Relaxed structures from a DFT study of one Au atom on free-standing monolayer 1H-WSe2 with two neighbouring empty Se columns

They can include metastable forms and reference structures, such as a clean host or a free molecule. Learned potentials proposed many of the starting structures, and made any amorphous part.

A slab (AuSe50W27, net moment 1 μB), relaxed in r2SCAN+rVV10:
78
Lattice="14.8463 8.5715 0 -14.8463 8.5715 0 0 0 17" pbc="T T F"
Se 4.081 4.234 6.621
Se -5.761 4.274 6.638
Se 7.435 4.296 6.612
Se -7.476 7.145 6.622
Se -4.121 7.123 6.631
Se -0.826 7.111 6.643
Se 2.46 7.109 6.628
Se 5.791 7.146 6.622
Se -10.911 7.176 6.649
Se 9.188 7.185 6.649
Se -9.147 9.989 6.614
Se -5.778 10.004 6.617
Se -2.452 10.019 6.624
Se 0.828 10.007 6.63
Se 4.11 10.021 6.628
Se 7.464 10.007 6.631
Se -4.06 12.904 6.625
Se 5.734 12.876 6.633
Se -0.746 12.972 6.641
Se 2.2 1.29 6.657
Se 0.759 4.149 6.654
Se -2.416 4.185 6.668
Se 10.902 10.011 6.673
Se 2.379 12.966 6.652
Se -2.166 15.853 6.661
W 0.594 2.277 8.342
W -7.443 5.24 8.287
W -4.109 5.215 8.302
W -0.816 5.199 8.323
W 2.445 5.186 8.29
W 5.762 5.221 8.27
W -12.673 7.971 8.319
W -9.157 8.097 8.278
W -5.795 8.089 8.277
W -2.473 8.099 8.291
W 0.822 8.087 8.292
W 4.12 8.092 8.28
W 7.467 8.098 8.284
W 10.891 8.123 8.323
W -10.821 10.894 8.277
W 9.124 10.944 8.302
W -7.453 10.95 8.265
W -4.109 10.974 8.275
W -0.801 10.99 8.289
W 2.45 10.991 8.292
W 5.777 10.959 8.287
W -5.734 13.823 8.276
W 4.058 13.846 8.296
W -2.399 13.881 8.301
W 0.783 14.073 8.318
W -2.275 2.31 8.352
W -0.553 16.477 8.412
Se 4.103 4.236 9.929
Se 7.43 4.288 9.925
Se -4.136 7.143 9.947
Se 2.474 7.114 9.944
Se 5.788 7.134 9.93
Se -10.883 7.173 9.947
Se -7.476 7.154 9.937
Se 9.152 7.16 9.938
Se -9.131 9.998 9.926
Se -5.787 10.01 9.925
Se -2.464 10.025 9.944
Se 4.114 10.013 9.943
Se 7.446 9.999 9.948
Se -4.084 12.882 9.937
Se 5.74 12.873 9.945
Se -2.45 4.229 9.977
Se 0.806 4.196 9.975
Se -5.78 4.283 9.952
Se -0.827 7.14 9.963
Se -12.533 9.887 9.957
Se 0.827 10.007 9.952
Se 10.826 10.005 9.974
Se -0.757 12.944 9.957
Se 2.39 12.956 9.954
Se -2.275 15.74 10.045
Au -0.811 1.214 10.388

A slab (AuSe50W27, net moment 1 μB), relaxed in r2SCAN+rVV10:
78
Lattice="14.8463 8.5715 0 -14.8463 8.5715 0 0 0 17" pbc="T T F"
Se 0.762 4.129 6.648
Se -5.763 4.308 6.629
Se 4.08 4.25 6.614
Se 7.44 4.313 6.611
Se -4.11 7.142 6.628
Se -0.826 7.122 6.632
Se 2.451 7.119 6.622
Se -7.458 7.17 6.628
Se 5.776 7.16 6.616
Se 9.146 7.197 6.623
Se -9.137 10.011 6.62
Se -5.761 10.036 6.622
Se 0.824 10.04 6.638
Se 4.11 10.036 6.631
Se 7.453 10.033 6.623
Se 10.863 10.033 6.639
Se -2.446 10.055 6.631
Se 5.747 12.895 6.643
Se -4.028 12.958 6.648
Se 2.22 1.284 6.656
Se -2.425 4.171 6.651
Se -10.872 7.177 6.654
Se 12.647 7.362 6.658
Se -0.723 13.031 6.673
Se 2.418 12.981 6.67
W -2.264 2.234 8.317
W 0.569 2.205 8.319
W 4.026 2.348 8.277
W -4.101 5.22 8.291
W -0.824 5.186 8.295
W 2.436 5.187 8.278
W 5.759 5.236 8.264
W -7.429 5.263 8.292
W 9.107 5.288 8.275
W -12.575 7.972 8.342
W -9.13 8.118 8.29
W -5.776 8.116 8.28
W -2.464 8.117 8.286
W 0.818 8.1 8.287
W 4.11 8.103 8.277
W 7.451 8.12 8.274
W 10.823 8.147 8.298
W -7.442 10.973 8.269
W -4.098 11.011 8.283
W -0.804 11.025 8.302
W 2.464 11 8.303
W 5.779 10.974 8.291
W 9.12 10.977 8.288
W 4.096 13.86 8.324
W -2.365 13.964 8.322
W 13.997 8.446 8.408
W 0.865 14.044 8.353
Se 0.772 4.154 9.946
Se 4.095 4.259 9.925
Se 7.431 4.313 9.923
Se -4.115 7.149 9.942
Se -0.826 7.128 9.944
Se 2.46 7.115 9.937
Se 5.778 7.149 9.924
Se -7.445 7.18 9.944
Se 9.116 7.188 9.935
Se -9.124 10.029 9.929
Se -5.772 10.039 9.93
Se -2.462 10.043 9.947
Se 4.12 10.013 9.948
Se 7.453 10.019 9.943
Se -4.068 12.94 9.937
Se 2.298 1.37 9.957
Se -2.428 4.185 9.952
Se -5.763 4.306 9.951
Se -10.807 7.195 9.975
Se 12.496 7.326 10.042
Se 0.821 10.018 9.952
Se 10.834 10.037 9.955
Se 2.439 12.93 9.977
Se 5.773 12.879 9.963
Se -0.767 12.969 9.974
Au 0.647 15.863 10.389

A slab (AuSe50W27, net moment 1 μB), relaxed in r2SCAN+rVV10:
78
Lattice="14.8463 8.5715 0 -14.8463 8.5715 0 0 0 17" pbc="T T F"
Se 2.661 12.813 6.718
Se -2.437 4.33 6.844
Se 0.774 4.288 6.827
Se 5.774 7.124 6.845
Se 12.394 7.176 6.8
Se 4.185 9.978 6.845
Se -4.227 12.833 6.769
Se 5.856 12.859 6.842
Se 4.036 4.227 6.868
Se -5.721 4.319 6.867
Se 7.356 4.277 6.85
Se -10.871 7.142 6.875
Se -7.476 7.168 6.861
Se -4.126 7.203 6.859
Se -0.83 7.201 6.872
Se 2.46 7.158 6.854
Se 9.099 7.166 6.868
Se -9.187 9.988 6.864
Se -5.824 10.01 6.861
Se 7.492 10.008 6.853
Se -2.442 10.102 6.857
Se 0.839 10.075 6.853
Se 10.88 10.072 6.872
Se -0.706 13.133 6.897
Se -12.673 9.812 6.959
W 3.992 2.315 8.53
W 2.416 5.246 8.521
W 5.71 5.219 8.511
W 9.042 5.219 8.508
W -7.39 5.258 8.52
W -4.081 5.3 8.528
W -0.824 5.271 8.536
W -9.162 8.094 8.529
W -5.808 8.112 8.521
W 4.141 8.084 8.511
W 7.432 8.094 8.511
W -2.483 8.182 8.52
W 0.833 8.16 8.516
W 10.766 8.172 8.511
W -7.503 10.947 8.515
W -4.152 10.997 8.509
W 2.546 10.956 8.506
W 5.83 10.954 8.512
W 9.149 10.975 8.517
W -0.78 11.09 8.502
W -2.72 13.793 8.493
W 1.286 13.775 8.482
W 4.198 13.79 8.517
W -0.619 15.337 8.462
W -2.376 2.533 8.564
W 0.662 2.511 8.56
W -12.597 7.746 8.573
Au -0.743 0.576 9.357
Se -0.69 13.168 10.067
Se 4.049 4.241 10.173
Se -5.729 4.314 10.179
Se -2.447 4.344 10.238
Se 0.788 4.311 10.241
Se 7.361 4.283 10.171
Se -10.842 7.117 10.211
Se 5.776 7.125 10.176
Se -7.469 7.165 10.186
Se -4.127 7.212 10.187
Se -0.827 7.22 10.176
Se 2.467 7.168 10.179
Se 9.095 7.162 10.155
Se 12.377 7.152 10.215
Se -12.586 9.862 10.173
Se -9.172 9.996 10.183
Se -5.819 10.019 10.168
Se 4.179 9.982 10.174
Se 7.484 10.004 10.172
Se -2.437 10.118 10.163
Se 0.838 10.088 10.165
Se 10.833 10.062 10.194
Se -4.219 12.839 10.24
Se 5.851 12.849 10.19
Se 2.637 12.819 10.282
